Relaxed structures from a DFT study of P at the coincidence interface of Mo(110) with Ru(0001)

They can include metastable forms and reference structures, such as a clean host or a free molecule. Learned potentials proposed many of the starting structures, and made any amorphous part.

A periodic cell (Mo89PRu64), relaxed in r2SCAN with the first 31 atoms held:
154
Lattice="-5.4571 -7.7175 0 11.8238 -2.5725 0 -0.0549 -0.0776 21.9907" pbc="T T T"
Ru -0.762 -8.306 18.39
Ru -5.352 -7.652 18.4
Ru 6.519 -7.525 18.443
Ru 1.784 -7.045 18.424
Ru 4.373 -6.079 18.427
Ru -0.421 -5.485 18.424
Ru 6.842 -4.699 18.4
Ru 9.372 -3.754 18.443
Ru 4.514 -3.25 18.439
Ru -0.374 -2.723 18.427
Ru 2.247 -1.646 18.439
Ru 4.053 -8.742 18.524
Ru -2.884 -6.584 18.488
Ru 9.046 -6.485 18.524
Ru 7.026 -2.016 18.488
Ru 2.083 -4.283 18.559
Mo -3.232 -7.916 20.695
Mo 2.267 -7.928 20.73
Mo 4.991 -7.882 20.741
Mo 7.729 -7.918 20.704
Mo -0.415 -7.815 20.73
Mo 1.317 -5.367 20.724
Mo 6.768 -5.431 20.709
Mo -1.415 -5.324 20.73
Mo 4.039 -5.251 20.724
Mo 9.545 -5.314 20.741
Mo 0.518 -2.761 20.724
Mo 5.887 -2.788 20.695
Mo 11.262 -2.821 20.709
Mo 3.181 -2.73 20.727
Mo 8.598 -2.744 20.704
Mo -2.224 -6.539 0.949
Mo 1.416 -9.114 0.953
Mo 4.139 -9.118 0.962
Mo 6.868 -9.12 0.955
Mo 0.513 -6.533 0.984
Mo 3.23 -6.532 0.968
Mo 5.958 -6.543 0.966
Mo 8.685 -6.543 0.961
Mo -0.395 -3.967 0.966
Mo 2.33 -3.96 0.973
Mo 5.058 -3.963 0.956
Mo 7.773 -3.973 0.955
Mo 10.506 -3.97 0.967
Mo 1.419 -1.388 0.955
Mo 4.152 -1.385 0.956
Mo -3.109 -7.822 3.188
Mo -0.379 -7.819 3.188
Mo 2.346 -7.821 3.194
Mo 5.069 -7.82 3.189
Mo 7.8 -7.824 3.179
Mo 6.888 -5.25 3.184
Mo 9.619 -5.251 3.186
Mo -1.294 -5.247 3.189
Mo 1.439 -5.246 3.198
Mo 4.165 -5.245 3.193
Mo 0.53 -2.673 3.187
Mo 3.259 -2.672 3.191
Mo 5.983 -2.675 3.194
Mo 8.707 -2.677 3.186
Mo 11.438 -2.678 3.177
Mo 1.463 -9.107 5.433
Mo 4.185 -9.1 5.415
Mo 6.916 -9.096 5.399
Mo -2.178 -6.531 5.414
Mo 0.55 -6.53 5.43
Mo 3.277 -6.524 5.433
Mo 6 -6.527 5.421
Mo 8.727 -6.533 5.403
Mo -0.361 -3.957 5.417
Mo 5.094 -3.958 5.429
Mo 7.82 -3.957 5.418
Mo 10.55 -3.959 5.398
Mo 2.364 -3.95 5.436
Mo 1.458 -1.383 5.414
Mo 4.192 -1.382 5.433
Mo -3.067 -7.808 7.648
Mo -0.342 -7.807 7.639
Mo 7.847 -7.81 7.617
Mo 9.665 -5.238 7.616
Mo 0.575 -2.665 7.641
Mo 8.754 -2.664 7.647
Mo 11.479 -2.661 7.62
Mo 2.392 -7.808 7.671
Mo 5.111 -7.812 7.652
Mo -1.255 -5.228 7.652
Mo 1.477 -5.235 7.662
Mo 4.205 -5.237 7.663
Mo 6.937 -5.24 7.657
Mo 3.306 -2.661 7.667
Mo 6.024 -2.669 7.672
P 10.598 -3.964 9.533
Mo 6.955 -9.091 9.849
Mo 1.519 -9.147 9.891
Mo 4.238 -9.137 9.902
Mo 0.533 -6.56 9.854
Mo 6.077 -6.601 9.857
Mo -2.211 -6.501 9.871
Mo 3.338 -6.463 9.895
Mo 8.778 -6.508 9.88
Mo 5.109 -3.99 9.896
Mo 2.366 -3.946 9.905
Mo 7.939 -3.931 9.876
Mo -0.308 -3.848 9.879
Mo 1.457 -1.393 9.868
Mo 4.27 -1.29 9.87
Ru 10.885 -3.871 11.855
Ru 8.058 -7.758 12.042
Ru 5.645 -8.831 12.14
Ru -3.903 -7.837 12.105
Ru 1.119 -5.59 12.073
Ru 3.599 -4.571 12.149
Ru 6.154 -3.367 12.112
Ru 1.261 -2.912 12.123
Ru 8.536 -2.3 12.102
Ru 3.701 -1.925 12.148
Ru 0.788 -8.32 12.16
Ru 3.316 -7.37 12.17
Ru -1.327 -6.833 12.167
Ru 5.766 -6.025 12.203
Ru 8.297 -5.043 12.16
Ru -1.279 -4.133 12.152
Ru 6.321 -10.304 14.175
Ru -0.764 -8.274 14.247
Ru 6.536 -7.546 14.249
Ru 1.762 -7.067 14.243
Ru -2.968 -6.592 14.242
Ru -0.477 -5.482 14.235
Ru 9.316 -3.731 14.204
Ru -0.325 -2.744 14.193
Ru 2.174 -1.619 14.246
Ru 4.051 -8.74 14.291
Ru 9.029 -6.47 14.283
Ru 4.243 -6.005 14.271
Ru 6.791 -4.808 14.257
Ru 2.022 -4.326 14.269
Ru 4.521 -3.268 14.253
Ru 7.008 -2.062 14.26
Ru 5.644 -8.857 16.331
Ru 0.852 -8.36 16.338
Ru -3.866 -7.881 16.291
Ru 8.128 -7.754 16.317
Ru -1.378 -6.785 16.331
Ru 5.894 -6.096 16.341
Ru 1.125 -5.606 16.301
Ru 8.409 -5.009 16.336
Ru 3.609 -4.558 16.343
Ru -1.187 -4.06 16.34
Ru 10.904 -3.848 16.321
Ru 6.101 -3.344 16.306
Ru 1.274 -2.912 16.324
Ru 8.604 -2.311 16.313
Ru 3.782 -1.842 16.309
Ru 3.353 -7.293 16.356

A periodic cell (Mo89PRu64), relaxed in r2SCAN with the first 31 atoms held:
154
Lattice="-5.4571 -7.7175 0 11.8238 -2.5725 0 -0.0549 -0.0776 21.9907" pbc="T T T"
Ru -0.762 -8.306 18.39
Ru -5.352 -7.652 18.4
Ru 6.519 -7.525 18.443
Ru 1.784 -7.045 18.424
Ru 4.373 -6.079 18.427
Ru -0.421 -5.485 18.424
Ru 6.842 -4.699 18.4
Ru 9.372 -3.754 18.443
Ru 4.514 -3.25 18.439
Ru -0.374 -2.723 18.427
Ru 2.247 -1.646 18.439
Ru 4.053 -8.742 18.524
Ru -2.884 -6.584 18.488
Ru 9.046 -6.485 18.524
Ru 7.026 -2.016 18.488
Ru 2.083 -4.283 18.559
Mo -3.232 -7.916 20.695
Mo 2.267 -7.928 20.73
Mo 4.991 -7.882 20.741
Mo 7.729 -7.918 20.704
Mo -0.415 -7.815 20.73
Mo 1.317 -5.367 20.724
Mo 6.768 -5.431 20.709
Mo -1.415 -5.324 20.73
Mo 4.039 -5.251 20.724
Mo 9.545 -5.314 20.741
Mo 0.518 -2.761 20.724
Mo 5.887 -2.788 20.695
Mo 11.262 -2.821 20.709
Mo 3.181 -2.73 20.727
Mo 8.598 -2.744 20.704
Mo 1.382 -9.14 0.951
Mo 4.104 -9.146 0.961
Mo 6.832 -9.148 0.956
Mo -2.263 -6.563 0.95
Mo 0.476 -6.559 0.983
Mo 3.198 -6.559 0.966
Mo 5.926 -6.573 0.967
Mo 8.649 -6.57 0.961
Mo -0.434 -3.99 0.966
Mo 2.293 -3.986 0.973
Mo 5.024 -3.99 0.954
Mo 7.738 -4.001 0.956
Mo 10.468 -3.997 0.967
Mo 1.38 -1.412 0.955
Mo 4.115 -1.41 0.955
Mo -3.183 -7.874 3.189
Mo -0.451 -7.869 3.182
Mo 2.278 -7.876 3.189
Mo 5.003 -7.874 3.192
Mo 7.73 -7.878 3.191
Mo -1.367 -5.299 3.188
Mo 1.367 -5.299 3.187
Mo 4.098 -5.3 3.188
Mo 6.821 -5.305 3.185
Mo 9.55 -5.302 3.192
Mo 0.455 -2.724 3.189
Mo 3.186 -2.725 3.183
Mo 5.913 -2.729 3.187
Mo 8.638 -2.73 3.191
Mo 11.366 -2.731 3.185
Mo 1.35 -9.178 5.417
Mo 4.082 -9.181 5.422
Mo 6.813 -9.189 5.43
Mo -2.284 -6.607 5.415
Mo 0.445 -6.603 5.405
Mo 3.172 -6.606 5.42
Mo 5.898 -6.613 5.426
Mo 8.625 -6.606 5.421
Mo -0.466 -4.032 5.421
Mo 2.259 -4.038 5.404
Mo 4.993 -4.038 5.414
Mo 7.709 -4.032 5.43
Mo 10.442 -4.039 5.426
Mo 1.347 -1.459 5.415
Mo 4.083 -1.459 5.405
Mo -3.216 -7.919 7.647
Mo -0.492 -7.923 7.628
Mo 4.972 -7.915 7.643
Mo 1.339 -5.341 7.624
Mo 9.523 -5.346 7.64
Mo 3.155 -2.776 7.62
Mo 5.885 -2.778 7.649
Mo 2.248 -7.918 7.651
Mo 7.71 -7.918 7.656
Mo 6.796 -5.355 7.66
Mo -1.393 -5.345 7.651
Mo 4.065 -5.341 7.657
Mo 0.429 -2.771 7.657
Mo 8.611 -2.766 7.657
Mo 11.329 -2.773 7.662
P 4.053 -1.502 9.546
Mo 0.401 -6.67 9.847
Mo 4.056 -9.15 9.884
Mo 6.796 -9.248 9.866
Mo -2.346 -6.705 9.886
Mo 5.873 -6.739 9.873
Mo 3.127 -6.58 9.87
Mo 8.665 -6.621 9.882
Mo -0.428 -4.074 9.868
Mo 2.226 -4.088 9.904
Mo 7.663 -4.071 9.867
Mo 10.336 -4.11 9.874
Mo 4.94 -4.023 9.882
Mo 6.743 -1.551 9.885
Mo 1.383 -1.506 9.88
Ru 3.839 -1.791 11.843
Ru 1.163 -5.58 12.044
Ru -3.879 -7.818 12.12
Ru 8.096 -7.761 12.061
Ru 3.657 -4.579 12.124
Ru 6.192 -3.361 12.118
Ru 1.276 -2.896 12.122
Ru 8.62 -2.344 12.065
Ru 5.67 -8.834 12.165
Ru 0.878 -8.246 12.153
Ru 3.447 -7.303 12.187
Ru -1.255 -6.733 12.154
Ru 5.902 -5.973 12.184
Ru 8.415 -4.991 12.166
Ru -1.222 -3.998 12.185
Ru -0.791 -1.238 12.186
Ru -0.722 -8.247 14.183
Ru 1.831 -7.044 14.239
Ru -0.438 -5.439 14.239
Ru 4.53 -3.206 14.194
Ru 2.279 -1.614 14.193
Ru 6.394 -10.237 14.263
Ru 4.076 -8.724 14.294
Ru 6.577 -7.523 14.254
Ru -2.924 -6.573 14.252
Ru 9.054 -6.456 14.294
Ru 4.318 -5.965 14.257
Ru 6.855 -4.776 14.262
Ru 2.064 -4.309 14.258
Ru 9.351 -3.698 14.254
Ru -0.25 -2.734 14.257
Ru 7.047 -2.048 14.252
Ru 5.654 -8.827 16.344
Ru 0.873 -8.342 16.324
Ru -3.813 -7.889 16.292
Ru 8.15 -7.749 16.328
Ru -1.343 -6.775 16.323
Ru 5.923 -6.075 16.34
Ru 1.155 -5.593 16.291
Ru 8.43 -5.003 16.345
Ru 3.64 -4.533 16.329
Ru 6.105 -3.327 16.29
Ru 1.326 -2.897 16.328
Ru 8.615 -2.289 16.329
Ru 3.82 -1.824 16.295
Ru -0.889 -1.258 16.34
Ru 3.377 -7.271 16.353
Ru -1.168 -4.057 16.352

A periodic cell (Mo89PRu64), relaxed in r2SCAN with the first 31 atoms held:
154
Lattice="-5.4571 -7.7175 0 11.8238 -2.5725 0 -0.0549 -0.0776 21.9907" pbc="T T T"
Ru -0.762 -8.306 18.39
Ru -5.352 -7.652 18.4
Ru 6.519 -7.525 18.443
Ru 1.784 -7.045 18.424
Ru 4.373 -6.079 18.427
Ru -0.421 -5.485 18.424
Ru 6.842 -4.699 18.4
Ru 9.372 -3.754 18.443
Ru 4.514 -3.25 18.439
Ru -0.374 -2.723 18.427
Ru 2.247 -1.646 18.439
Ru 4.053 -8.742 18.524
Ru -2.884 -6.584 18.488
Ru 9.046 -6.485 18.524
Ru 7.026 -2.016 18.488
Ru 2.083 -4.283 18.559
Mo -3.232 -7.916 20.695
Mo 2.267 -7.928 20.73
Mo 4.991 -7.882 20.741
Mo 7.729 -7.918 20.704
Mo -0.415 -7.815 20.73
Mo 1.317 -5.367 20.724
Mo 6.768 -5.431 20.709
Mo -1.415 -5.324 20.73
Mo 4.039 -5.251 20.724
Mo 9.545 -5.314 20.741
Mo 0.518 -2.761 20.724
Mo 5.887 -2.788 20.695
Mo 11.262 -2.821 20.709
Mo 3.181 -2.73 20.727
Mo 8.598 -2.744 20.704
Mo 1.38 -9.123 0.951
Mo 4.101 -9.128 0.961
Mo 6.827 -9.13 0.953
Mo 5.921 -6.554 0.967
Mo 8.645 -6.553 0.958
Mo -2.265 -6.548 0.952
Mo 0.474 -6.542 0.981
Mo 3.193 -6.541 0.968
Mo -0.435 -3.976 0.967
Mo 2.291 -3.969 0.973
Mo 5.019 -3.972 0.956
Mo 7.735 -3.983 0.955
Mo 10.466 -3.981 0.966
Mo 1.378 -1.397 0.956
Mo 4.115 -1.394 0.952
Mo -3.185 -7.841 3.185
Mo -0.455 -7.836 3.186
Mo 2.272 -7.84 3.191
Mo 4.994 -7.84 3.191
Mo 7.724 -7.844 3.185
Mo -1.372 -5.265 3.183
Mo 1.363 -5.266 3.192
Mo 4.09 -5.263 3.193
Mo 6.815 -5.271 3.183
Mo 9.545 -5.268 3.186
Mo 0.454 -2.69 3.189
Mo 3.182 -2.69 3.189
Mo 5.908 -2.693 3.192
Mo 8.634 -2.698 3.189
Mo 11.363 -2.699 3.183
Mo 1.345 -9.131 5.422
Mo 4.072 -9.13 5.421
Mo 6.799 -9.136 5.416
Mo -2.299 -6.565 5.401
Mo 0.433 -6.556 5.416
Mo 5.884 -6.561 5.42
Mo 8.616 -6.56 5.411
Mo 3.157 -6.548 5.434
Mo -0.47 -3.983 5.405
Mo 2.259 -3.978 5.426
Mo 4.985 -3.983 5.418
Mo 7.712 -3.99 5.424
Mo 10.441 -3.99 5.418
Mo 1.348 -1.409 5.412
Mo 4.078 -1.41 5.426
Mo -3.215 -7.854 7.639
Mo 4.962 -7.856 7.639
Mo 7.689 -7.865 7.632
Mo -0.483 -7.833 7.635
Mo -1.401 -5.276 7.631
Mo 1.331 -5.262 7.644
Mo 6.768 -5.282 7.646
Mo 9.501 -5.288 7.618
Mo 8.605 -2.704 7.647
Mo 2.246 -7.846 7.655
Mo 4.067 -5.272 7.666
Mo 0.415 -2.706 7.653
Mo 3.16 -2.695 7.659
Mo 5.879 -2.698 7.661
Mo 11.328 -2.722 7.651
P -0.514 -3.999 9.6
Mo 8.617 -6.554 9.828
Mo 7.684 -4.02 9.849
Mo 1.354 -9.183 9.873
Mo 6.772 -9.19 9.858
Mo 4.076 -9.114 9.88
Mo 5.876 -6.677 9.87
Mo -2.392 -6.575 9.891
Mo 0.366 -6.514 9.861
Mo 3.11 -6.501 9.877
Mo 10.34 -4.1 9.861
Mo 2.19 -4.001 9.89
Mo 4.935 -3.974 9.908
Mo 1.351 -1.448 9.898
Mo 4.124 -1.31 9.859
Ru -1.131 -4.056 11.869
Ru 8.099 -7.759 12.041
Ru -3.841 -7.847 12.117
Ru -1.289 -6.849 12.149
Ru 1.228 -5.649 12.098
Ru 8.42 -5.005 12.144
Ru 3.647 -4.596 12.126
Ru 6.206 -3.375 12.116
Ru 1.326 -2.887 12.14
Ru 8.629 -2.356 12.052
Ru 5.686 -8.859 12.171
Ru 0.845 -8.292 12.15
Ru 3.442 -7.336 12.166
Ru 5.904 -5.995 12.194
Ru 3.812 -1.913 12.183
Ru -0.775 -1.257 12.184
Ru -0.707 -8.264 14.237
Ru 6.589 -7.54 14.248
Ru 1.834 -7.074 14.235
Ru -2.916 -6.578 14.242
Ru -0.44 -5.451 14.186
Ru -2.714 -3.91 14.229
Ru 9.363 -3.719 14.247
Ru -0.264 -2.78 14.208
Ru 4.085 -8.741 14.292
Ru -5.423 -7.681 14.262
Ru 4.323 -5.993 14.261
Ru 6.867 -4.795 14.259
Ru 2.059 -4.329 14.275
Ru 4.569 -3.281 14.262
Ru 7.06 -2.065 14.251
Ru 2.24 -1.629 14.252
Ru 5.664 -8.838 16.344
Ru 0.884 -8.359 16.334
Ru -3.815 -7.879 16.299
Ru 8.164 -7.741 16.312
Ru -1.34 -6.773 16.321
Ru 5.93 -6.087 16.34
Ru 1.144 -5.613 16.286
Ru 8.446 -5.027 16.327
Ru 3.632 -4.56 16.339
Ru -1.161 -4.07 16.336
Ru 6.132 -3.341 16.306
Ru 1.309 -2.917 16.331
Ru 8.626 -2.305 16.326
Ru 3.82 -1.844 16.313
Ru -0.881 -1.276 16.333
Ru 3.383 -7.287 16.353

A periodic cell (Mo89PRu64), relaxed in r2SCAN with the first 31 atoms held:
154
Lattice="-5.4571 -7.7175 0 11.8238 -2.5725 0 -0.0549 -0.0776 21.9907" pbc="T T T"
Ru -0.762 -8.306 18.39
Ru -5.352 -7.652 18.4
Ru 6.519 -7.525 18.443
Ru 1.784 -7.045 18.424
Ru 4.373 -6.079 18.427
Ru -0.421 -5.485 18.424
Ru 6.842 -4.699 18.4
Ru 9.372 -3.754 18.443
Ru 4.514 -3.25 18.439
Ru -0.374 -2.723 18.427
Ru 2.247 -1.646 18.439
Ru 4.053 -8.742 18.524
Ru -2.884 -6.584 18.488
Ru 9.046 -6.485 18.524
Ru 7.026 -2.016 18.488
Ru 2.083 -4.283 18.559
Mo -3.232 -7.916 20.695
Mo 2.267 -7.928 20.73
Mo 4.991 -7.882 20.741
Mo 7.729 -7.918 20.704
Mo -0.415 -7.815 20.73
Mo 1.317 -5.367 20.724
Mo 6.768 -5.431 20.709
Mo -1.415 -5.324 20.73
Mo 4.039 -5.251 20.724
Mo 9.545 -5.314 20.741
Mo 0.518 -2.761 20.724
Mo 5.887 -2.788 20.695
Mo 11.262 -2.821 20.709
Mo 3.181 -2.73 20.727
Mo 8.598 -2.744 20.704
Mo 1.41 -9.117 0.952
Mo 4.133 -9.122 0.962
Mo 6.86 -9.123 0.955
Mo -2.234 -6.539 0.952
Mo 0.506 -6.536 0.981
Mo 3.225 -6.535 0.968
Mo 5.954 -6.548 0.968
Mo 8.678 -6.546 0.961
Mo -0.403 -3.967 0.968
Mo 2.323 -3.962 0.97
Mo 5.051 -3.966 0.955
Mo 7.766 -3.977 0.955
Mo 10.497 -3.971 0.965
Mo 1.41 -1.39 0.956
Mo 4.144 -1.386 0.954
Mo -3.125 -7.827 3.189
Mo -0.395 -7.822 3.183
Mo 2.331 -7.825 3.19
Mo 5.059 -7.827 3.192
Mo 7.786 -7.829 3.186
Mo -1.308 -5.252 3.185
Mo 4.154 -5.251 3.19
Mo 6.875 -5.257 3.184
Mo 9.607 -5.256 3.19
Mo 1.423 -5.25 3.194
Mo 0.513 -2.677 3.185
Mo 3.242 -2.675 3.19
Mo 5.967 -2.679 3.191
Mo 8.693 -2.683 3.187
Mo 11.425 -2.686 3.183
Mo 1.431 -9.106 5.42
Mo 4.164 -9.112 5.413
Mo 6.892 -9.116 5.418
Mo -2.201 -6.538 5.406
Mo 0.525 -6.531 5.415
Mo 3.26 -6.532 5.424
Mo 5.987 -6.545 5.43
Mo 8.715 -6.538 5.413
Mo -0.379 -3.956 5.415
Mo 2.349 -3.96 5.426
Mo 5.074 -3.966 5.423
Mo 7.798 -3.966 5.416
Mo 10.527 -3.965 5.421
Mo 1.432 -1.392 5.418
Mo 4.162 -1.389 5.422
Mo -0.359 -7.818 7.612
Mo 2.373 -7.82 7.642
Mo 5.077 -7.824 7.643
Mo 7.827 -7.83 7.63
Mo 6.9 -5.258 7.647
Mo 9.626 -5.253 7.635
Mo 1.454 -5.235 7.637
Mo 0.535 -2.67 7.644
Mo 8.714 -2.676 7.643
Mo 11.445 -2.678 7.648
Mo -3.091 -7.82 7.661
Mo -1.288 -5.246 7.657
Mo 4.179 -5.246 7.662
Mo 3.266 -2.663 7.656
Mo 5.994 -2.683 7.652
P -2.188 -6.51 9.676
Mo 6.977 -9.132 9.845
Mo 0.516 -6.565 9.799
Mo 7.8 -3.976 9.849
Mo 4.233 -1.264 9.836
Mo 1.449 -9.141 9.867
Mo 4.191 -9.076 9.871
Mo 6.063 -6.647 9.866
Mo 8.78 -6.552 9.878
Mo 3.271 -6.465 9.886
Mo 2.349 -3.955 9.9
Mo 5.052 -3.963 9.894
Mo 10.449 -3.96 9.862
Mo -0.306 -3.905 9.884
Mo 1.414 -1.431 9.909
Ru -1.413 -6.792 11.945
Ru 1.141 -5.6 12.043
Ru 8.614 -2.361 12.032
Ru 5.664 -8.883 12.137
Ru 0.775 -8.296 12.121
Ru -3.948 -7.834 12.135
Ru 8.052 -7.777 12.072
Ru 3.612 -4.581 12.145
Ru 6.172 -3.368 12.109
Ru 3.711 -1.926 12.123
Ru 3.338 -7.363 12.165
Ru 5.8 -5.995 12.178
Ru 8.365 -5.009 12.153
Ru -1.252 -4.049 12.16
Ru 1.251 -2.925 12.157
Ru -0.857 -1.31 12.228
Ru -0.779 -8.242 14.179
Ru 6.545 -7.537 14.229
Ru 1.766 -7.07 14.224
Ru -2.946 -6.59 14.223
Ru -0.482 -5.507 14.183
Ru 4.531 -3.265 14.241
Ru 7.025 -2.057 14.234
Ru 6.36 -10.267 14.266
Ru 4.057 -8.741 14.283
Ru 9.031 -6.469 14.292
Ru 4.266 -6.004 14.265
Ru 6.815 -4.803 14.252
Ru 2.033 -4.34 14.269
Ru 9.309 -3.719 14.254
Ru -0.289 -2.776 14.277
Ru 2.205 -1.625 14.258
Ru 5.638 -8.836 16.337
Ru 0.847 -8.358 16.319
Ru -3.837 -7.877 16.302
Ru 8.133 -7.762 16.313
Ru 3.354 -7.29 16.349
Ru -1.37 -6.783 16.318
Ru 5.902 -6.093 16.342
Ru 1.119 -5.613 16.285
Ru 8.41 -5.016 16.344
Ru 3.615 -4.556 16.336
Ru -1.187 -4.083 16.342
Ru 10.911 -3.844 16.348
Ru 6.109 -3.337 16.296
Ru 1.302 -2.924 16.339
Ru 8.599 -2.298 16.32
Ru 3.807 -1.833 16.298

A periodic cell (Mo89PRu64), relaxed in r2SCAN with the first 31 atoms held:
154
Lattice="-5.4571 -7.7175 0 11.8238 -2.5725 0 -0.0549 -0.0776 21.9907" pbc="T T T"
Ru -0.762 -8.306 18.39
Ru -5.352 -7.652 18.4
Ru 6.519 -7.525 18.443
Ru 1.784 -7.045 18.424
Ru 4.373 -6.079 18.427
Ru -0.421 -5.485 18.424
Ru 6.842 -4.699 18.4
Ru 9.372 -3.754 18.443
Ru 4.514 -3.25 18.439
Ru -0.374 -2.723 18.427
Ru 2.247 -1.646 18.439
Ru 4.053 -8.742 18.524
Ru -2.884 -6.584 18.488
Ru 9.046 -6.485 18.524
Ru 7.026 -2.016 18.488
Ru 2.083 -4.283 18.559
Mo -3.232 -7.916 20.695
Mo 2.267 -7.928 20.73
Mo 4.991 -7.882 20.741
Mo 7.729 -7.918 20.704
Mo -0.415 -7.815 20.73
Mo 1.317 -5.367 20.724
Mo 6.768 -5.431 20.709
Mo -1.415 -5.324 20.73
Mo 4.039 -5.251 20.724
Mo 9.545 -5.314 20.741
Mo 0.518 -2.761 20.724
Mo 5.887 -2.788 20.695
Mo 11.262 -2.821 20.709
Mo 3.181 -2.73 20.727
Mo 8.598 -2.744 20.704
Mo -2.235 -6.524 0.95
Mo 1.409 -9.1 0.95
Mo 4.132 -9.106 0.96
Mo 6.86 -9.108 0.956
Mo 0.504 -6.518 0.984
Mo 3.224 -6.518 0.966
Mo 5.953 -6.532 0.969
Mo 8.677 -6.531 0.961
Mo -0.405 -3.952 0.965
Mo 5.053 -3.951 0.95
Mo 7.766 -3.961 0.955
Mo 10.497 -3.958 0.967
Mo 2.321 -3.945 0.973
Mo 1.407 -1.371 0.952
Mo 4.143 -1.37 0.956
Mo -3.124 -7.796 3.191
Mo -0.397 -7.79 3.181
Mo 2.332 -7.795 3.185
Mo 5.054 -7.796 3.189
Mo 7.787 -7.8 3.186
Mo -1.311 -5.22 3.185
Mo 1.424 -5.218 3.189
Mo 4.15 -5.218 3.19
Mo 6.876 -5.227 3.182
Mo 9.606 -5.225 3.189
Mo 8.692 -2.652 3.185
Mo 11.42 -2.653 3.181
Mo 0.514 -2.647 3.191
Mo 3.244 -2.643 3.18
Mo 5.966 -2.647 3.191
Mo 1.429 -9.063 5.415
Mo 4.153 -9.057 5.42
Mo 6.89 -9.07 5.413
Mo -2.201 -6.495 5.418
Mo 0.525 -6.488 5.406
Mo 3.254 -6.484 5.42
Mo 5.982 -6.494 5.417
Mo 8.719 -6.499 5.421
Mo -0.379 -3.914 5.416
Mo 2.35 -3.91 5.418
Mo 5.072 -3.919 5.416
Mo 7.794 -3.921 5.413
Mo 10.525 -3.919 5.418
Mo 1.432 -1.344 5.415
Mo 4.161 -1.346 5.421
Mo 5.088 -7.771 7.631
Mo 7.808 -7.77 7.634
Mo -0.357 -7.743 7.634
Mo 1.453 -5.172 7.634
Mo 6.897 -5.202 7.638
Mo 9.621 -5.189 7.629
Mo 3.282 -2.591 7.645
Mo 8.714 -2.621 7.636
Mo 11.439 -2.625 7.64
Mo -3.099 -7.763 7.656
Mo 2.355 -7.748 7.658
Mo -1.27 -5.18 7.658
Mo 4.185 -5.186 7.655
Mo 0.537 -2.605 7.654
Mo 5.989 -2.612 7.656
P 0.542 -6.479 9.64
Mo 6.913 -9.073 9.841
Mo 3.257 -6.396 9.844
Mo -0.297 -3.879 9.842
Mo 7.785 -3.9 9.838
Mo 1.472 -9.074 9.877
Mo 4.169 -9.003 9.868
Mo 6.032 -6.561 9.875
Mo -2.222 -6.455 9.873
Mo 8.763 -6.462 9.868
Mo 2.386 -3.856 9.886
Mo 5.065 -3.921 9.888
Mo 10.451 -3.9 9.876
Mo 1.439 -1.351 9.887
Mo 4.275 -1.183 9.903
Ru 1.109 -5.655 11.746
Ru 8.07 -7.778 12.023
Ru 8.616 -2.374 12.023
Ru 5.66 -8.907 12.143
Ru -3.916 -7.853 12.124
Ru 3.346 -7.373 12.146
Ru 8.35 -5.024 12.142
Ru 3.608 -4.637 12.125
Ru -1.254 -4.121 12.143
Ru 6.171 -3.409 12.121
Ru 1.236 -2.961 12.124
Ru 3.713 -1.971 12.13
Ru 0.8 -8.381 12.178
Ru -1.356 -6.855 12.177
Ru 5.822 -6.044 12.219
Ru -0.831 -1.338 12.223
Ru -0.755 -8.296 14.247
Ru 6.548 -7.569 14.248
Ru 1.769 -7.077 14.213
Ru -2.951 -6.605 14.233
Ru -0.449 -5.509 14.213
Ru 2.017 -4.374 14.238
Ru 9.316 -3.74 14.249
Ru 4.522 -3.302 14.244
Ru 7.028 -2.084 14.233
Ru 2.192 -1.654 14.243
Ru 6.363 -10.284 14.267
Ru 4.061 -8.758 14.277
Ru 9.028 -6.48 14.276
Ru 4.261 -6.026 14.268
Ru 6.82 -4.822 14.265
Ru -0.288 -2.809 14.268
Ru 5.636 -8.849 16.343
Ru 0.863 -8.368 16.329
Ru -3.835 -7.896 16.303
Ru 8.133 -7.768 16.317
Ru 3.353 -7.302 16.344
Ru -1.364 -6.794 16.328
Ru 5.902 -6.104 16.342
Ru 1.13 -5.628 16.283
Ru 8.415 -5.029 16.344
Ru 3.607 -4.573 16.336
Ru -1.19 -4.089 16.343
Ru 6.106 -3.35 16.301
Ru 1.3 -2.941 16.335
Ru 8.602 -2.312 16.318
Ru 3.797 -1.856 16.302
Ru -0.911 -1.287 16.342
